Relaxed crystal structures

ZnGaPS (Cc), no spin, relaxed in r2SCAN+rVV10:
{"group": "Cc", "cell": {"a": 7.661, "b": 7.657, "c": 6.628, "beta": 125.21}, "sites": [["Zn", "4a", 0, 0.1282, 0], ["Ga", "4a", 0.0115, 0.3828, 0.4998], ["P", "4a", 0.1302, 0.374, 0.2498], ["S", "4a", 0.1341, 0.1295, 0.7499]]}
